Relaxed structures: Pnma TiB(101) on Cmcm DyCl3(001)

4 cells of TiB(101) on 4 of DyCl3(001), with [10-1] along [100]; the film is strained by −0.8% and −3.2% in the plane and +0.9% along its normal. The learned potential PET-MAD placed the film on the substrate, for up to three pairs of terminations. DFT then relaxed up to 6 Å on each side of the interface, with the rest of the substrate held and the rest of the film rigid, and the same atoms of each slab alone.

The interface (64 B, 60 Cl, 20 Dy and 64 Ti atoms), relaxed in r2SCAN+rVV10:
208
Lattice="-7.5538 0 0 0 -11.7985 0 0 0 50.4" pbc="T T F"
Cl -5.668 -7.93 7.649
Cl -1.891 -7.93 7.649
Cl -3.779 -2.031 7.649
Cl -0.002 -2.031 7.649
Cl -5.667 -10.796 9.188
Cl -1.89 -10.796 9.188
Cl -3.778 -4.896 9.188
Cl -0.002 -4.896 9.188
Dy -3.78 -8.891 9.323
Dy -0.004 -8.891 9.323
Dy -5.669 -2.992 9.323
Dy -1.892 -2.992 9.323
Cl -5.667 -7.62 10.866
Cl -1.89 -7.62 10.866
Cl -3.779 -1.72 10.866
Cl -0.002 -1.72 10.866
Cl -7.552 -10.062 11.981
Cl -3.776 -10.062 11.981
Cl -5.664 -4.163 11.981
Cl -1.887 -4.163 11.981
Dy -5.665 -8.768 13.549
Dy -1.889 -8.768 13.549
Cl -3.777 -6.913 13.549
Cl 0 -6.913 13.549
Dy -3.777 -2.869 13.549
Dy 0 -2.869 13.549
Cl -5.665 -1.013 13.549
Cl -1.889 -1.013 13.549
Cl -3.777 -10.056 15.101
Cl 0 -10.056 15.101
Cl -5.665 -4.157 15.101
Cl -1.889 -4.157 15.101
Cl -5.665 -7.641 16.228
Cl -1.889 -7.641 16.228
Cl -3.777 -1.742 16.228
Cl 0 -1.742 16.228
Cl -5.665 -10.785 17.781
Cl -1.889 -10.785 17.781
Dy -3.777 -8.929 17.781
Dy 0 -8.929 17.781
Cl -3.777 -4.886 17.781
Cl 0 -4.886 17.781
Dy -5.665 -3.03 17.781
Dy -1.889 -3.03 17.781
Cl -5.665 -7.641 19.333
Cl -1.889 -7.641 19.333
Cl -3.777 -1.742 19.333
Cl 0 -1.742 19.333
Cl -3.777 -10.056 20.46
Cl 0 -10.056 20.46
Cl -5.665 -4.157 20.46
Cl -1.889 -4.157 20.46
Dy -5.665 -8.768 22.012
Dy -1.889 -8.768 22.012
Cl -3.777 -6.913 22.012
Cl 0 -6.913 22.012
Dy -3.777 -2.869 22.012
Dy 0 -2.869 22.012
Cl -5.665 -1.013 22.012
Cl -1.889 -1.013 22.012
Cl -5.743 -4.098 23.629
Cl -1.927 -4.128 23.642
Cl -7.45 -9.993 23.693
Cl -3.78 -10.017 23.653
Cl -1.812 -7.537 24.46
Cl -3.876 -1.669 24.541
Cl -0.117 -1.502 24.616
Cl -5.545 -7.386 24.75
Dy -7.496 -8.528 26.158
Dy -1.979 -2.72 26.207
Dy -3.576 -8.536 26.262
Dy -5.879 -2.542 26.312
Cl -0.08 -4.449 26.62
Cl -1.708 -10.351 26.852
Cl -4.041 -4.422 26.922
Cl -5.559 -10.241 26.975
Cl -1.745 -6.909 27.279
Cl -3.707 -1.101 27.411
Cl -0.277 -1.232 27.715
Cl -6.199 -7.042 27.925
Ti -4.458 -2.871 29.137
Ti -4.674 -11.604 29.165
Ti -4.731 -8.765 29.171
Ti -4.593 -5.733 29.156
Ti -2.292 -10.166 29.487
Ti -2.347 -7.278 29.535
Ti -2.217 -4.303 29.535
Ti -2.191 -1.39 29.473
Ti -6.796 -1.366 30.249
Ti -6.807 -10.2 30.437
Ti -6.804 -7.268 30.351
Ti -6.766 -4.292 30.363
B -0.995 -11.659 30.699
B -1.024 -8.731 30.728
B -0.978 -5.787 30.706
B -0.962 -2.844 30.715
B -4.482 -10.202 30.88
B -4.476 -7.25 30.875
B -4.455 -4.304 30.874
B -4.474 -1.349 30.852
B -5.288 -2.822 31.338
B -5.307 -11.691 31.364
B -5.319 -8.718 31.39
B -5.296 -5.778 31.363
B -1.256 -10.207 31.618
B -1.232 -7.253 31.618
B -1.207 -4.309 31.616
B -1.208 -1.352 31.582
Ti -2.994 -11.692 31.829
Ti -2.985 -5.774 31.85
Ti -2.975 -2.821 31.843
Ti -3.011 -8.728 31.865
Ti -7.414 -11.676 32.756
Ti -7.417 -8.734 32.765
Ti -7.412 -5.773 32.764
Ti -7.395 -2.828 32.757
Ti -5.027 -1.356 33.146
Ti -5.039 -10.208 33.16
Ti -5.04 -7.246 33.155
Ti -5.03 -4.299 33.15
Ti -1.928 -10.204 34.05
Ti -1.923 -7.254 34.05
Ti -1.921 -4.301 34.048
Ti -1.922 -1.357 34.04
B -3.687 -11.68 34.319
B -3.688 -8.727 34.317
B -3.686 -5.778 34.32
B -3.687 -2.828 34.319
B -7.168 -10.203 34.539
B -7.166 -7.253 34.535
B -7.165 -4.302 34.537
B -7.165 -1.354 34.531
B -0.446 -11.677 35.043
B -0.446 -8.728 35.043
B -0.446 -5.778 35.043
B -0.446 -2.829 35.043
B -3.927 -10.203 35.259
B -3.927 -7.253 35.259
B -3.927 -4.304 35.259
B -3.927 -1.354 35.259
Ti -5.684 -11.675 35.529
Ti -5.684 -8.726 35.529
Ti -5.684 -5.776 35.529
Ti -5.684 -2.826 35.529
Ti -2.576 -11.683 36.422
Ti -2.576 -8.734 36.422
Ti -2.576 -5.784 36.422
Ti -2.576 -2.834 36.422
Ti -0.187 -10.2 36.83
Ti -0.187 -7.25 36.83
Ti -0.187 -4.3 36.83
Ti -0.187 -1.351 36.83
Ti -4.631 -10.207 37.723
Ti -4.631 -7.258 37.723
Ti -4.631 -4.308 37.723
Ti -4.631 -1.359 37.723
B -6.403 -11.678 37.992
B -6.403 -8.728 37.992
B -6.403 -5.779 37.992
B -6.403 -2.829 37.992
B -2.299 -10.206 38.187
B -2.299 -7.256 38.187
B -2.299 -4.307 38.187
B -2.299 -1.357 38.187
B -3.133 -11.68 38.688
B -3.133 -8.73 38.688
B -3.133 -5.78 38.688
B -3.133 -2.831 38.688
B -6.646 -10.203 38.932
B -6.646 -7.253 38.932
B -6.646 -4.304 38.932
B -6.646 -1.354 38.932
Ti -0.835 -11.68 39.228
Ti -0.835 -8.73 39.228
Ti -0.835 -5.78 39.228
Ti -0.835 -2.831 39.228
Ti -5.282 -11.679 40.051
Ti -5.282 -8.729 40.051
Ti -5.282 -5.78 40.051
Ti -5.282 -2.83 40.051
Ti -2.952 -10.205 40.432
Ti -2.952 -7.255 40.432
Ti -2.952 -4.306 40.432
Ti -2.952 -1.356 40.432
Ti -7.369 -10.204 41.535
Ti -7.369 -7.254 41.535
Ti -7.369 -4.304 41.535
Ti -7.369 -1.355 41.535
B -1.581 -11.677 41.723
B -1.581 -8.728 41.723
B -1.581 -5.778 41.723
B -1.581 -2.829 41.723
B -5.097 -10.204 41.946
B -5.097 -7.255 41.946
B -5.097 -4.305 41.946
B -5.097 -1.355 41.946
B -5.83 -11.679 42.2
B -5.83 -8.73 42.2
B -5.83 -5.78 42.2
B -5.83 -2.831 42.2
B -1.974 -10.202 42.461
B -1.974 -7.253 42.461
B -1.974 -4.303 42.461
B -1.974 -1.353 42.461
Ti -3.554 -11.678 42.787
Ti -3.554 -8.728 42.787
Ti -3.554 -5.778 42.787
Ti -3.554 -2.829 42.787

The strained slab of Pnma TiB(101) alone (64 B and 64 Ti atoms), relaxed in r2SCAN+rVV10:
128
Lattice="-7.5538 0 0 0 -11.7985 0 0 0 26.88" pbc="T T F"
Ti -4.685 -11.679 6.619
Ti -4.685 -8.729 6.619
Ti -4.685 -5.779 6.619
Ti -4.685 -2.83 6.619
Ti -2.329 -10.204 7.027
Ti -2.329 -7.254 7.027
Ti -2.329 -4.305 7.027
Ti -2.329 -1.355 7.027
Ti -6.798 -10.204 7.867
Ti -6.798 -7.254 7.867
Ti -6.798 -4.304 7.867
Ti -6.798 -1.355 7.867
B -1.015 -11.679 8.183
B -1.015 -8.729 8.183
B -1.015 -5.779 8.183
B -1.015 -2.83 8.183
B -4.482 -10.204 8.348
B -4.482 -7.254 8.348
B -4.482 -4.304 8.348
B -4.482 -1.355 8.348
B -5.316 -11.679 8.86
B -5.316 -8.729 8.86
B -5.316 -5.779 8.86
B -5.316 -2.83 8.86
B -1.246 -10.204 9.09
B -1.246 -7.254 9.09
B -1.246 -4.304 9.09
B -1.246 -1.355 9.09
Ti -3.01 -11.679 9.341
Ti -3.01 -8.729 9.341
Ti -3.01 -5.779 9.341
Ti -3.01 -2.83 9.341
Ti -7.427 -11.678 10.244
Ti -7.427 -8.729 10.244
Ti -7.427 -5.779 10.244
Ti -7.427 -2.829 10.244
Ti -5.047 -10.204 10.642
Ti -5.047 -7.254 10.642
Ti -5.047 -4.304 10.642
Ti -5.047 -1.355 10.642
Ti -1.935 -10.204 11.532
Ti -1.935 -7.255 11.532
Ti -1.935 -4.305 11.532
Ti -1.935 -1.355 11.532
B -3.699 -11.679 11.811
B -3.699 -8.729 11.811
B -3.699 -5.78 11.811
B -3.699 -2.83 11.811
B -7.178 -10.203 12.024
B -7.178 -7.254 12.024
B -7.178 -4.304 12.024
B -7.178 -1.354 12.024
B -0.457 -11.679 12.534
B -0.457 -8.729 12.534
B -0.457 -5.779 12.534
B -0.457 -2.83 12.534
B -3.938 -10.204 12.75
B -3.938 -7.254 12.75
B -3.938 -4.305 12.75
B -3.938 -1.355 12.75
Ti -5.695 -11.677 13.02
Ti -5.695 -8.727 13.02
Ti -5.695 -5.777 13.02
Ti -5.695 -2.828 13.02
Ti -2.587 -11.685 13.913
Ti -2.587 -8.735 13.913
Ti -2.587 -5.785 13.913
Ti -2.587 -2.836 13.913
Ti -0.198 -10.201 14.321
Ti -0.198 -7.251 14.321
Ti -0.198 -4.302 14.321
Ti -0.198 -1.352 14.321
Ti -4.642 -10.209 15.214
Ti -4.642 -7.259 15.214
Ti -4.642 -4.309 15.214
Ti -4.642 -1.36 15.214
B -6.414 -11.679 15.484
B -6.414 -8.729 15.484
B -6.414 -5.78 15.484
B -6.414 -2.83 15.484
B -2.31 -10.207 15.679
B -2.31 -7.257 15.679
B -2.31 -4.308 15.679
B -2.31 -1.358 15.679
B -3.144 -11.681 16.18
B -3.144 -8.731 16.18
B -3.144 -5.782 16.18
B -3.144 -2.832 16.18
B -6.657 -10.204 16.423
B -6.657 -7.254 16.423
B -6.657 -4.305 16.423
B -6.657 -1.355 16.423
Ti -0.846 -11.681 16.719
Ti -0.846 -8.731 16.719
Ti -0.846 -5.782 16.719
Ti -0.846 -2.832 16.719
Ti -5.293 -11.68 17.542
Ti -5.293 -8.731 17.542
Ti -5.293 -5.781 17.542
Ti -5.293 -2.831 17.542
Ti -2.963 -10.206 17.923
Ti -2.963 -7.256 17.923
Ti -2.963 -4.307 17.923
Ti -2.963 -1.357 17.923
Ti -7.38 -10.205 19.026
Ti -7.38 -7.255 19.026
Ti -7.38 -4.306 19.026
Ti -7.38 -1.356 19.026
B -1.592 -11.679 19.214
B -1.592 -8.729 19.214
B -1.592 -5.779 19.214
B -1.592 -2.83 19.214
B -5.108 -10.206 19.438
B -5.108 -7.256 19.438
B -5.108 -4.306 19.438
B -5.108 -1.357 19.438
B -5.84 -11.681 19.691
B -5.84 -8.731 19.691
B -5.84 -5.781 19.691
B -5.84 -2.832 19.691
B -1.984 -10.203 19.952
B -1.984 -7.254 19.952
B -1.984 -4.304 19.952
B -1.984 -1.355 19.952
Ti -3.565 -11.679 20.278
Ti -3.565 -8.729 20.278
Ti -3.565 -5.779 20.278
Ti -3.565 -2.83 20.278

The interface (64 B, 60 Cl, 20 Dy and 64 Ti atoms), relaxed in r2SCAN+rVV10:
208
Lattice="-7.5538 0 0 0 -11.7985 0 0 0 50.4" pbc="T T F"
Cl -5.668 -7.93 7.373
Cl -1.891 -7.93 7.373
Cl -3.779 -2.031 7.373
Cl -0.002 -2.031 7.373
Cl -5.667 -10.796 8.912
Cl -1.89 -10.796 8.912
Cl -3.778 -4.896 8.912
Cl -0.002 -4.896 8.912
Dy -3.78 -8.891 9.047
Dy -0.004 -8.891 9.047
Dy -5.669 -2.992 9.047
Dy -1.892 -2.992 9.047
Cl -5.667 -7.62 10.589
Cl -1.89 -7.62 10.589
Cl -3.779 -1.72 10.589
Cl -0.002 -1.72 10.589
Cl -7.552 -10.062 11.705
Cl -3.776 -10.062 11.705
Cl -5.664 -4.163 11.705
Cl -1.887 -4.163 11.705
Dy -5.665 -8.768 13.273
Dy -1.889 -8.768 13.273
Cl -3.777 -6.913 13.273
Cl 0 -6.913 13.273
Dy -3.777 -2.869 13.273
Dy 0 -2.869 13.273
Cl -5.665 -1.013 13.273
Cl -1.889 -1.013 13.273
Cl -3.777 -10.056 14.825
Cl 0 -10.056 14.825
Cl -5.665 -4.157 14.825
Cl -1.889 -4.157 14.825
Cl -5.665 -7.641 15.952
Cl -1.889 -7.641 15.952
Cl -3.777 -1.742 15.952
Cl 0 -1.742 15.952
Cl -5.665 -10.785 17.504
Cl -1.889 -10.785 17.504
Dy -3.777 -8.929 17.504
Dy 0 -8.929 17.504
Cl -3.777 -4.886 17.504
Cl 0 -4.886 17.504
Dy -5.665 -3.03 17.504
Dy -1.889 -3.03 17.504
Cl -5.665 -7.641 19.056
Cl -1.889 -7.641 19.056
Cl -3.777 -1.742 19.056
Cl 0 -1.742 19.056
Cl -3.777 -10.056 20.183
Cl 0 -10.056 20.183
Cl -5.665 -4.157 20.183
Cl -1.889 -4.157 20.183
Dy -5.665 -8.768 21.736
Dy -1.889 -8.768 21.736
Cl -3.777 -6.913 21.736
Cl 0 -6.913 21.736
Dy -3.777 -2.869 21.736
Dy 0 -2.869 21.736
Cl -5.665 -1.013 21.736
Cl -1.889 -1.013 21.736
Cl -1.815 -4.145 23.35
Cl -3.811 -10.045 23.354
Cl -0.11 -10.047 23.375
Cl -5.633 -4.146 23.362
Cl -5.767 -7.629 24.234
Cl -7.44 -1.634 24.298
Cl -2.049 -7.429 24.4
Cl -3.671 -1.567 24.374
Dy -1.722 -2.817 25.845
Dy -0.271 -8.642 25.892
Dy -3.923 -8.716 25.952
Dy -5.499 -2.71 25.973
Cl -3.643 -4.639 26.186
Cl -2.029 -10.54 26.338
Cl -5.92 -10.422 26.653
Cl -5.907 -7.175 27.081
Cl -7.479 -4.442 27.063
Cl -7.511 -1.342 27.368
Cl -3.316 -1.577 27.55
Cl -2.312 -7.454 27.658
Ti -6.074 -8.812 28.948
Ti -6.319 -11.763 29.036
Ti -6.314 -5.795 29.052
Ti -6.409 -2.892 29.069
Ti -3.22 -11.763 29.797
Ti -3.186 -8.769 29.76
Ti -3.193 -5.861 29.798
Ti -3.24 -2.871 29.795
B -4.948 -10.286 30.137
B -4.957 -7.306 30.147
B -4.983 -4.361 30.117
B -5.032 -1.416 30.153
B -0.918 -11.747 30.397
B -0.894 -8.794 30.368
B -0.899 -5.839 30.399
B -0.934 -2.894 30.39
B -1.734 -10.268 30.747
B -1.708 -7.318 30.784
B -1.744 -4.371 30.751
B -1.744 -1.418 30.762
B -5.207 -11.743 31.048
B -5.172 -8.796 31.034
B -5.192 -5.838 31.039
B -5.211 -2.893 31.047
Ti -6.976 -10.261 31.274
Ti -6.977 -7.33 31.272
Ti -6.989 -4.372 31.327
Ti -7.007 -1.417 31.333
Ti -3.836 -10.275 32.184
Ti -3.833 -7.316 32.183
Ti -3.85 -4.369 32.184
Ti -3.857 -1.414 32.188
Ti -1.489 -11.733 32.603
Ti -1.473 -8.798 32.602
Ti -1.484 -5.847 32.606
Ti -1.494 -2.901 32.604
Ti -5.907 -11.74 33.498
Ti -5.907 -8.794 33.493
Ti -5.907 -5.846 33.496
Ti -5.907 -2.896 33.502
B -0.12 -10.268 33.754
B -0.119 -7.32 33.755
B -0.124 -4.37 33.755
B -0.125 -1.419 33.755
B -3.604 -11.743 33.977
B -3.602 -8.793 33.973
B -3.604 -5.843 33.976
B -3.604 -2.894 33.976
B -4.435 -10.268 34.486
B -4.435 -7.319 34.486
B -4.435 -4.369 34.486
B -4.435 -1.419 34.486
B -0.363 -11.743 34.701
B -0.363 -8.794 34.701
B -0.363 -5.844 34.701
B -0.363 -2.894 34.701
Ti -2.119 -10.266 34.972
Ti -2.119 -7.316 34.972
Ti -2.119 -4.367 34.972
Ti -2.119 -1.417 34.972
Ti -6.565 -10.274 35.865
Ti -6.565 -7.324 35.865
Ti -6.565 -4.375 35.865
Ti -6.565 -1.425 35.865
Ti -4.177 -11.74 36.273
Ti -4.177 -8.79 36.273
Ti -4.177 -5.841 36.273
Ti -4.177 -2.891 36.273
Ti -1.066 -11.748 37.166
Ti -1.066 -8.798 37.166
Ti -1.066 -5.849 37.166
Ti -1.066 -2.899 37.166
B -2.821 -10.269 37.434
B -2.821 -7.319 37.434
B -2.821 -4.37 37.434
B -2.821 -1.42 37.434
B -6.305 -11.746 37.653
B -6.305 -8.796 37.653
B -6.305 -5.846 37.653
B -6.305 -2.897 37.653
B -7.138 -10.27 38.15
B -7.138 -7.321 38.15
B -7.138 -4.371 38.15
B -7.138 -1.421 38.15
B -3.065 -11.743 38.378
B -3.065 -8.794 38.378
B -3.065 -5.844 38.378
B -3.065 -2.894 38.378
Ti -4.83 -10.27 38.625
Ti -4.83 -7.32 38.625
Ti -4.83 -4.371 38.625
Ti -4.83 -1.421 38.625
Ti -1.71 -10.269 39.529
Ti -1.71 -7.319 39.529
Ti -1.71 -4.37 39.529
Ti -1.71 -1.42 39.529
Ti -6.909 -11.745 39.935
Ti -6.909 -8.795 39.935
Ti -6.909 -5.846 39.935
Ti -6.909 -2.896 39.935
Ti -3.778 -11.744 40.802
Ti -3.778 -8.795 40.802
Ti -3.778 -5.845 40.802
Ti -3.778 -2.895 40.802
B -5.54 -10.269 41.074
B -5.54 -7.319 41.074
B -5.54 -4.37 41.074
B -5.54 -1.42 41.074
B -1.536 -11.744 41.447
B -1.536 -8.794 41.447
B -1.536 -5.844 41.447
B -1.536 -2.895 41.447
B -2.325 -10.269 41.773
B -2.325 -7.319 41.773
B -2.325 -4.37 41.773
B -2.325 -1.42 41.773
B -5.781 -11.744 42.008
B -5.781 -8.794 42.008
B -5.781 -5.845 42.008
B -5.781 -2.895 42.008
Ti -7.539 -10.269 42.243
Ti -7.539 -7.319 42.243
Ti -7.539 -4.37 42.243
Ti -7.539 -1.42 42.243
Ti -4.41 -10.271 43.057
Ti -4.41 -7.321 43.057
Ti -4.41 -4.372 43.057
Ti -4.41 -1.422 43.057

The strained slab of Pnma TiB(101) alone (64 B and 64 Ti atoms), relaxed in r2SCAN+rVV10:
128
Lattice="-7.5538 0 0 0 -11.7985 0 0 0 28" pbc="T T F"
Ti -6.397 -11.736 7.051
Ti -6.397 -8.787 7.051
Ti -6.397 -5.837 7.051
Ti -6.397 -2.888 7.051
Ti -3.24 -11.736 7.79
Ti -3.24 -8.787 7.79
Ti -3.24 -5.837 7.79
Ti -3.24 -2.887 7.79
B -4.973 -10.261 8.043
B -4.973 -7.312 8.043
B -4.973 -4.362 8.043
B -4.973 -1.412 8.043
B -0.947 -11.736 8.306
B -0.947 -8.786 8.306
B -0.947 -5.837 8.306
B -0.947 -2.887 8.306
B -1.755 -10.261 8.686
B -1.755 -7.312 8.686
B -1.755 -4.362 8.686
B -1.755 -1.413 8.686
B -5.217 -11.736 8.975
B -5.217 -8.786 8.975
B -5.217 -5.837 8.975
B -5.217 -2.887 8.975
Ti -6.993 -10.261 9.221
Ti -6.993 -7.312 9.221
Ti -6.993 -4.362 9.221
Ti -6.993 -1.413 9.221
Ti -3.859 -10.261 10.121
Ti -3.859 -7.312 10.121
Ti -3.859 -4.362 10.121
Ti -3.859 -1.413 10.121
Ti -1.5 -11.736 10.53
Ti -1.5 -8.787 10.53
Ti -1.5 -5.837 10.53
Ti -1.5 -2.887 10.53
Ti -5.928 -11.737 11.428
Ti -5.928 -8.787 11.428
Ti -5.928 -5.837 11.428
Ti -5.928 -2.888 11.428
B -0.142 -10.262 11.688
B -0.142 -7.312 11.688
B -0.142 -4.362 11.688
B -0.142 -1.413 11.688
B -3.622 -11.736 11.913
B -3.622 -8.786 11.913
B -3.622 -5.837 11.913
B -3.622 -2.887 11.913
B -4.456 -10.261 12.418
B -4.456 -7.312 12.418
B -4.456 -4.362 12.418
B -4.456 -1.413 12.418
B -0.384 -11.736 12.634
B -0.384 -8.787 12.634
B -0.384 -5.837 12.634
B -0.384 -2.888 12.634
Ti -2.14 -10.259 12.904
Ti -2.14 -7.31 12.904
Ti -2.14 -4.36 12.904
Ti -2.14 -1.411 12.904
Ti -6.586 -10.267 13.797
Ti -6.586 -7.318 13.797
Ti -6.586 -4.368 13.797
Ti -6.586 -1.419 13.797
Ti -4.198 -11.733 14.205
Ti -4.198 -8.784 14.205
Ti -4.198 -5.834 14.205
Ti -4.198 -2.884 14.205
Ti -1.087 -11.741 15.098
Ti -1.087 -8.791 15.098
Ti -1.087 -5.842 15.098
Ti -1.087 -2.892 15.098
B -2.843 -10.262 15.367
B -2.843 -7.313 15.367
B -2.843 -4.363 15.367
B -2.843 -1.413 15.367
B -6.326 -11.739 15.585
B -6.326 -8.789 15.585
B -6.326 -5.84 15.585
B -6.326 -2.89 15.585
B -7.159 -10.264 16.082
B -7.159 -7.314 16.082
B -7.159 -4.364 16.082
B -7.159 -1.415 16.082
B -3.086 -11.736 16.31
B -3.086 -8.787 16.31
B -3.086 -5.837 16.31
B -3.086 -2.888 16.31
Ti -4.851 -10.263 16.558
Ti -4.851 -7.313 16.558
Ti -4.851 -4.364 16.558
Ti -4.851 -1.414 16.558
Ti -1.731 -10.262 17.462
Ti -1.731 -7.313 17.462
Ti -1.731 -4.363 17.462
Ti -1.731 -1.413 17.462
Ti -6.93 -11.738 17.867
Ti -6.93 -8.789 17.867
Ti -6.93 -5.839 17.867
Ti -6.93 -2.889 17.867
Ti -3.799 -11.737 18.734
Ti -3.799 -8.788 18.734
Ti -3.799 -5.838 18.734
Ti -3.799 -2.889 18.734
B -5.562 -10.262 19.007
B -5.562 -7.313 19.007
B -5.562 -4.363 19.007
B -5.562 -1.413 19.007
B -1.557 -11.737 19.379
B -1.557 -8.787 19.379
B -1.557 -5.838 19.379
B -1.557 -2.888 19.379
B -2.346 -10.262 19.705
B -2.346 -7.313 19.705
B -2.346 -4.363 19.705
B -2.346 -1.413 19.705
B -5.802 -11.737 19.941
B -5.802 -8.787 19.941
B -5.802 -5.838 19.941
B -5.802 -2.888 19.941
Ti -0.006 -10.262 20.176
Ti -0.006 -7.312 20.176
Ti -0.006 -4.363 20.176
Ti -0.006 -1.413 20.176
Ti -4.431 -10.264 20.989
Ti -4.431 -7.315 20.989
Ti -4.431 -4.365 20.989
Ti -4.431 -1.415 20.989

The interface (64 B, 60 Cl, 20 Dy and 64 Ti atoms), relaxed in r2SCAN+rVV10:
208
Lattice="-7.5538 0 0 0 -11.7985 0 0 0 50.4" pbc="T T F"
Cl -5.668 -7.93 7.104
Cl -1.891 -7.93 7.104
Cl -3.779 -2.031 7.104
Cl -0.002 -2.031 7.104
Cl -5.667 -10.796 8.643
Cl -1.89 -10.796 8.643
Cl -3.778 -4.896 8.643
Cl -0.002 -4.896 8.643
Dy -3.78 -8.891 8.778
Dy -0.004 -8.891 8.778
Dy -5.669 -2.992 8.778
Dy -1.892 -2.992 8.778
Cl -5.667 -7.62 10.32
Cl -1.89 -7.62 10.32
Cl -3.779 -1.72 10.32
Cl -0.002 -1.72 10.32
Cl -7.552 -10.062 11.436
Cl -3.776 -10.062 11.436
Cl -5.664 -4.163 11.436
Cl -1.887 -4.163 11.436
Dy -5.665 -8.768 13.004
Dy -1.889 -8.768 13.004
Cl -3.777 -6.913 13.004
Cl 0 -6.913 13.004
Dy -3.777 -2.869 13.004
Dy 0 -2.869 13.004
Cl -5.665 -1.013 13.004
Cl -1.889 -1.013 13.004
Cl -3.777 -10.056 14.556
Cl 0 -10.056 14.556
Cl -5.665 -4.157 14.556
Cl -1.889 -4.157 14.556
Cl -5.665 -7.641 15.683
Cl -1.889 -7.641 15.683
Cl -3.777 -1.742 15.683
Cl 0 -1.742 15.683
Cl -5.665 -10.785 17.235
Cl -1.889 -10.785 17.235
Dy -3.777 -8.929 17.235
Dy 0 -8.929 17.235
Cl -3.777 -4.886 17.235
Cl 0 -4.886 17.235
Dy -5.665 -3.03 17.235
Dy -1.889 -3.03 17.235
Cl -5.665 -7.641 18.788
Cl -1.889 -7.641 18.788
Cl -3.777 -1.742 18.788
Cl 0 -1.742 18.788
Cl -3.777 -10.056 19.915
Cl 0 -10.056 19.915
Cl -5.665 -4.157 19.915
Cl -1.889 -4.157 19.915
Dy -5.665 -8.768 21.467
Dy -1.889 -8.768 21.467
Cl -3.777 -6.913 21.467
Cl 0 -6.913 21.467
Dy -3.777 -2.869 21.467
Dy 0 -2.869 21.467
Cl -5.665 -1.013 21.467
Cl -1.889 -1.013 21.467
Cl -7.52 -10.062 23.043
Cl -5.736 -4.184 23.029
Cl -1.908 -4.181 23.041
Cl -3.726 -10.057 23.058
Cl -5.577 -7.598 24.072
Cl -3.841 -1.738 24.067
Cl -1.828 -7.595 24.161
Cl -0.106 -1.715 24.212
Dy -7.374 -8.848 25.609
Dy -5.763 -3.021 25.576
Dy -3.697 -8.871 25.687
Dy -2.104 -3.055 25.696
Cl -5.567 -10.77 25.838
Cl -3.938 -4.954 25.769
Cl -1.764 -10.68 25.923
Cl -0.077 -4.818 26.019
Cl -5.502 -7.784 27.249
Cl -4.082 -1.94 27.203
Cl -1.565 -7.653 27.315
Cl -0.568 -1.759 27.441
Ti -1.451 -8.876 29.524
Ti -1.445 -5.972 29.49
Ti -1.404 -2.981 29.52
Ti -1.409 -0.085 29.479
B -3.024 -10.377 29.881
B -3.016 -4.465 29.873
B -3.058 -7.423 30.017
B -3.017 -1.528 29.981
B -6.758 -8.905 30.233
B -6.755 -5.953 30.226
B -6.74 -0.063 30.242
B -6.731 -2.996 30.257
B -7.526 -10.382 30.507
B -7.522 -7.427 30.51
B -7.521 -4.478 30.52
B -3.406 -5.933 30.632
B -3.39 -3.007 30.641
B -7.512 -1.528 30.573
B -3.387 -0.046 30.628
B -3.41 -8.914 30.657
Ti -5.196 -10.383 30.858
Ti -5.197 -7.427 30.876
Ti -5.194 -4.476 30.855
Ti -5.181 -1.527 30.887
Ti -2.093 -10.379 31.958
Ti -2.076 -7.423 32.007
Ti -2.088 -4.479 31.959
Ti -2.07 -1.525 32.001
Ti -7.307 -8.905 32.374
Ti -7.303 -5.952 32.372
Ti -7.303 -3.009 32.382
Ti -7.302 -0.047 32.378
Ti -4.176 -8.904 33.178
Ti -4.178 -5.952 33.177
Ti -4.176 -3.004 33.179
Ti -4.176 -0.055 33.181
B -5.93 -10.378 33.486
B -5.931 -7.429 33.484
B -5.93 -4.48 33.489
B -5.928 -1.529 33.489
B -1.881 -8.904 33.739
B -1.881 -5.948 33.739
B -1.879 -3.005 33.738
B -1.88 -0.05 33.74
B -2.71 -10.377 34.239
B -2.707 -7.427 34.249
B -2.71 -4.477 34.238
B -2.706 -1.528 34.248
B -6.162 -8.904 34.422
B -6.162 -5.955 34.423
B -6.16 -3.005 34.426
B -6.16 -0.055 34.425
Ti -0.381 -10.375 34.709
Ti -0.381 -7.426 34.709
Ti -0.381 -4.476 34.709
Ti -0.381 -1.526 34.709
Ti -4.827 -10.383 35.602
Ti -4.827 -7.434 35.602
Ti -4.827 -4.484 35.602
Ti -4.827 -1.534 35.602
Ti -2.439 -8.899 36.01
Ti -2.439 -5.95 36.01
Ti -2.439 -3 36.01
Ti -2.439 -0.051 36.01
Ti -6.882 -8.907 36.902
Ti -6.882 -5.958 36.902
Ti -6.882 -3.008 36.902
Ti -6.882 -0.058 36.902
B -1.084 -10.378 37.171
B -1.084 -7.428 37.171
B -1.084 -4.479 37.171
B -1.084 -1.529 37.171
B -4.567 -8.905 37.39
B -4.567 -5.955 37.39
B -4.567 -3.006 37.39
B -4.567 -0.056 37.39
B -5.4 -10.377 37.903
B -5.4 -7.428 37.903
B -5.4 -4.478 37.903
B -5.4 -1.528 37.903
B -1.329 -8.902 38.111
B -1.329 -5.953 38.111
B -1.329 -3.003 38.111
B -1.329 -0.053 38.111
Ti -3.085 -10.379 38.37
Ti -3.085 -7.429 38.37
Ti -3.085 -4.479 38.37
Ti -3.085 -1.53 38.37
Ti -7.527 -10.377 39.267
Ti -7.527 -7.428 39.267
Ti -7.527 -4.478 39.267
Ti -7.527 -1.528 39.267
Ti -5.157 -8.903 39.682
Ti -5.157 -5.954 39.682
Ti -5.157 -3.004 39.682
Ti -5.157 -0.054 39.682
Ti -2.016 -8.903 40.552
Ti -2.016 -5.953 40.552
Ti -2.016 -3.004 40.552
Ti -2.016 -0.054 40.552
B -3.773 -10.377 40.804
B -3.773 -7.427 40.804
B -3.773 -4.478 40.804
B -3.773 -1.528 40.804
B -7.253 -8.904 41.049
B -7.253 -5.954 41.049
B -7.253 -3.004 41.049
B -7.253 -0.055 41.049
B -0.544 -10.378 41.561
B -0.544 -7.428 41.561
B -0.544 -4.479 41.561
B -0.544 -1.529 41.561
B -4.009 -8.902 41.727
B -4.009 -5.953 41.727
B -4.009 -3.003 41.727
B -4.009 -0.053 41.727
Ti -5.76 -10.378 42.045
Ti -5.76 -7.429 42.045
Ti -5.76 -4.479 42.045
Ti -5.76 -1.529 42.045
Ti -2.645 -10.377 42.852
Ti -2.645 -7.428 42.852
Ti -2.645 -4.478 42.852
Ti -2.645 -1.528 42.852
Ti -0.329 -8.902 43.322
Ti -0.329 -5.953 43.322
Ti -0.329 -3.003 43.322
Ti -0.329 -0.054 43.322
